Relaxed structures: P63/mmc Mg(10-10) on I4/m Ga2Te5(101)

8 cells of Mg(10-10) on 3 of Ga2Te5(101), with [0001] along [10-1]; the film is strained by +0.8% and −4.3% in the plane and +1.4% along its normal. The learned potential PET-MAD placed the film on the substrate, for up to three pairs of terminations. DFT then relaxed up to 6 Å on each side of the interface, with the rest of the substrate held and the rest of the film rigid, and the same atoms of each slab alone.

The interface (Ga30Mg80Te75), relaxed in r2SCAN+rVV10:
185
Lattice="8.4019 6.383 0 -11.4748 6.383 0 0 0 51.2" pbc="T T F"
Te -3.175 4.487 6.541
Te 3.451 4.487 6.541
Te -1.399 10.87 6.541
Te -0.079 1.798 7.537
Te -4.928 8.181 7.537
Te 1.697 8.181 7.537
Ga -4.316 2.756 7.979
Ga 2.31 2.756 7.979
Ga -2.539 9.139 7.979
Te -7.617 4.567 8.339
Te -0.991 4.567 8.339
Te 5.634 4.567 8.339
Te -8.147 7.334 9.569
Te -1.522 7.334 9.569
Te 5.104 7.334 9.569
Ga 0.714 0.62 9.797
Ga -4.135 7.003 9.797
Ga 2.491 7.003 9.797
Te -4.94 4.558 10.208
Te 1.685 4.557 10.208
Te -3.164 10.941 10.208
Te -0.242 1.681 12.039
Te -5.091 8.064 12.039
Te 1.534 8.064 12.039
Ga -5.906 5.58 12.455
Ga 0.72 5.58 12.455
Ga 7.345 5.58 12.455
Te -8.517 5.309 12.793
Te -1.892 5.309 12.793
Te 4.734 5.309 12.793
Te 2.256 1.714 13.758
Te -2.593 8.097 13.758
Te 4.033 8.097 13.758
Te -5.071 4.502 14.724
Te 1.555 4.502 14.724
Te -3.295 10.885 14.724
Ga -1.057 4.231 15.061
Ga 5.569 4.231 15.061
Ga 0.72 10.614 15.061
Te -1.871 1.747 15.478
Te -6.721 8.13 15.478
Te -0.095 8.13 15.478
Te -8.644 5.365 17.251
Te -2.018 5.365 17.251
Te 4.607 5.365 17.251
Ga -2.833 2.881 17.668
Ga 3.793 2.881 17.668
Ga -1.057 9.264 17.668
Te 1.181 2.61 18.005
Te -3.668 8.993 18.005
Te 2.958 8.993 18.005
Te -6.146 5.398 18.971
Te 0.48 5.398 18.971
Te 7.105 5.398 18.971
Te -1.998 1.803 19.936
Te -6.847 8.186 19.936
Te -0.222 8.186 19.936
Ga 2.016 1.532 20.274
Ga -2.833 7.915 20.274
Ga 3.793 7.915 20.274
Te -3.648 5.431 20.69
Te 2.978 5.431 20.69
Te -1.871 11.814 20.69
Te 1.055 2.666 22.464
Te -3.794 9.049 22.464
Te 2.831 9.049 22.464
Ga 0.24 0.182 22.88
Ga -4.609 6.565 22.88
Ga 2.016 6.565 22.88
Te -7.221 6.294 23.218
Te -0.595 6.294 23.218
Te 6.03 6.294 23.218
Te -3.073 2.699 24.183
Te 3.553 2.699 24.183
Te -1.297 9.082 24.183
Te -3.774 5.487 25.149
Te 2.851 5.487 25.149
Te -1.998 11.87 25.149
Ga -6.386 5.216 25.486
Ga 0.24 5.216 25.486
Ga 6.865 5.216 25.486
Te -0.575 2.732 25.903
Te -5.424 9.115 25.903
Te 1.201 9.115 25.903
Te -1.086 6.407 27.505
Te 5.755 6.384 27.531
Te -7.386 6.272 27.74
Ga -1.632 3.859 28.044
Ga 5.167 3.927 28.069
Te -2.259 9.955 28.237
Ga 0.369 10.107 28.208
Te -4.212 3.409 28.322
Te 2.57 3.38 28.259
Te -4.777 6.159 29.203
Te 2.523 5.908 29.435
Te -2.683 12.379 29.544
Mg -0.084 6.171 30.103
Te -5.355 9.158 30.298
Te -0.607 3.286 30.493
Te 1.156 8.975 30.523
Ga -2.747 9.816 30.9
Ga 2.211 3.131 30.986
Ga -4.469 2.947 31.053
Te 5.267 6.706 31.549
Te -2.454 6.815 31.546
Te -8.253 6.799 31.559
Mg -5.266 6.129 32.14
Mg 3.077 5.148 32.61
Mg -2.292 11.92 32.66
Mg -2.718 4.2 32.829
Mg -6.568 8.906 32.842
Mg -0.412 9.5 32.812
Mg -0.99 1.642 32.884
Mg -3.498 8.97 33.735
Mg 2.018 1.94 33.821
Mg 6.269 5.121 33.836
Mg -5.74 3.633 33.874
Mg 0.295 4.312 33.86
Mg 4.427 7.692 34.03
Mg -7.685 5.787 34.101
Mg -1.284 6.783 34.125
Mg 4.002 3.714 35.518
Mg 2.163 6.115 35.516
Mg -0.128 0.449 35.58
Mg -1.924 2.936 35.614
Mg -3.773 5.312 35.62
Mg -5.625 7.636 35.559
Mg -1.502 10.753 35.575
Mg 0.525 8.589 35.682
Mg 1.085 3.229 36.672
Mg -0.723 5.602 36.736
Mg 5.274 6.423 36.657
Mg -8.599 7.217 36.66
Mg -2.574 8.012 36.653
Mg 3.481 8.862 36.68
Mg -4.419 10.385 36.653
Mg -6.734 4.856 36.758
Mg -1.047 1.666 38.453
Mg -2.865 4.06 38.453
Mg 3.154 4.858 38.453
Mg -4.684 6.454 38.453
Mg 1.336 7.251 38.453
Mg -6.502 8.847 38.453
Mg -0.483 9.645 38.453
Mg -2.301 12.039 38.453
Mg 1.963 2.064 39.42
Mg -5.874 3.659 39.42
Mg 0.145 4.457 39.42
Mg 6.164 5.255 39.42
Mg -7.693 6.053 39.42
Mg -1.673 6.851 39.42
Mg 4.346 7.649 39.42
Mg -3.492 9.245 39.42
Mg -0.137 0.471 41.235
Mg -1.956 2.865 41.235
Mg 4.064 3.663 41.235
Mg -3.774 5.258 41.235
Mg 2.245 6.056 41.235
Mg -5.593 7.652 41.235
Mg 0.427 8.45 41.235
Mg -1.392 10.844 41.235
Mg 1.052 3.261 42.169
Mg -6.785 4.856 42.169
Mg -0.766 5.654 42.169
Mg 5.253 6.452 42.169
Mg -8.604 7.25 42.169
Mg -2.584 8.048 42.169
Mg 3.435 8.846 42.169
Mg -4.403 10.441 42.169
Mg -1.048 1.667 44.06
Mg -2.866 4.06 44.06
Mg 3.153 4.858 44.06
Mg -4.685 6.454 44.06
Mg 1.335 7.252 44.06
Mg -6.503 8.848 44.06
Mg -0.484 9.645 44.06
Mg -2.302 12.039 44.06
Mg 1.963 2.064 44.897
Mg -5.875 3.66 44.897
Mg 0.144 4.458 44.897
Mg 6.164 5.256 44.897
Mg -7.694 6.054 44.897
Mg -1.674 6.852 44.897
Mg 4.345 7.649 44.897
Mg -3.493 9.245 44.897

The strained slab of P63/mmc Mg(10-10) alone (Mg80), relaxed in r2SCAN+rVV10:
80
Lattice="8.4019 6.383 0 -11.4748 6.383 0 0 0 25.6" pbc="T T F"
Mg -1.216 1.544 6.841
Mg -3.034 3.938 6.842
Mg 2.985 4.737 6.842
Mg -4.852 6.332 6.844
Mg 1.166 7.134 6.844
Mg -6.672 8.726 6.841
Mg -0.653 9.524 6.843
Mg -2.471 11.916 6.842
Mg 1.792 1.945 7.675
Mg -6.047 3.539 7.674
Mg -0.025 4.34 7.671
Mg 5.994 5.135 7.674
Mg -7.865 5.934 7.677
Mg -1.846 6.731 7.677
Mg 4.174 7.529 7.677
Mg -3.663 9.125 7.674
Mg -0.309 0.346 9.57
Mg -2.127 2.74 9.569
Mg 3.893 3.537 9.57
Mg -3.948 5.131 9.57
Mg 2.074 5.93 9.571
Mg -5.764 7.526 9.57
Mg 0.253 8.322 9.57
Mg -1.565 10.717 9.57
Mg 0.882 3.14 10.499
Mg -6.957 4.734 10.498
Mg -0.938 5.532 10.499
Mg 5.083 6.331 10.499
Mg -8.774 7.129 10.499
Mg -2.756 7.926 10.499
Mg 3.263 8.724 10.499
Mg -4.573 10.321 10.499
Mg -1.219 1.542 12.315
Mg -3.038 3.936 12.315
Mg 2.982 4.734 12.315
Mg -4.856 6.33 12.315
Mg 1.163 7.128 12.315
Mg -6.675 8.723 12.315
Mg -0.655 9.521 12.315
Mg -2.474 11.915 12.315
Mg 1.791 1.94 13.282
Mg -6.047 3.536 13.282
Mg -0.028 4.333 13.282
Mg 5.992 5.131 13.282
Mg -7.865 5.929 13.282
Mg -1.846 6.727 13.282
Mg 4.173 7.525 13.282
Mg -3.665 9.121 13.282
Mg -0.31 0.347 15.097
Mg -2.128 2.741 15.097
Mg 3.891 3.539 15.097
Mg -3.947 5.135 15.097
Mg 2.073 5.933 15.097
Mg -5.765 7.528 15.097
Mg 0.254 8.326 15.097
Mg -1.564 10.72 15.097
Mg 0.88 3.137 16.03
Mg -6.958 4.733 16.03
Mg -0.939 5.53 16.03
Mg 5.081 6.328 16.03
Mg -8.776 7.126 16.03
Mg -2.757 7.924 16.03
Mg 3.262 8.722 16.03
Mg -4.576 10.318 16.03
Mg -1.22 1.543 17.922
Mg -3.039 3.936 17.922
Mg 2.98 4.734 17.922
Mg -4.857 6.33 17.922
Mg 1.162 7.128 17.922
Mg -6.676 8.724 17.922
Mg -0.657 9.521 17.922
Mg -2.475 11.915 17.922
Mg 1.79 1.941 18.759
Mg -6.048 3.536 18.759
Mg -0.028 4.334 18.759
Mg 5.991 5.132 18.759
Mg -7.866 5.93 18.759
Mg -1.847 6.728 18.759
Mg 4.173 7.526 18.759
Mg -3.665 9.121 18.759
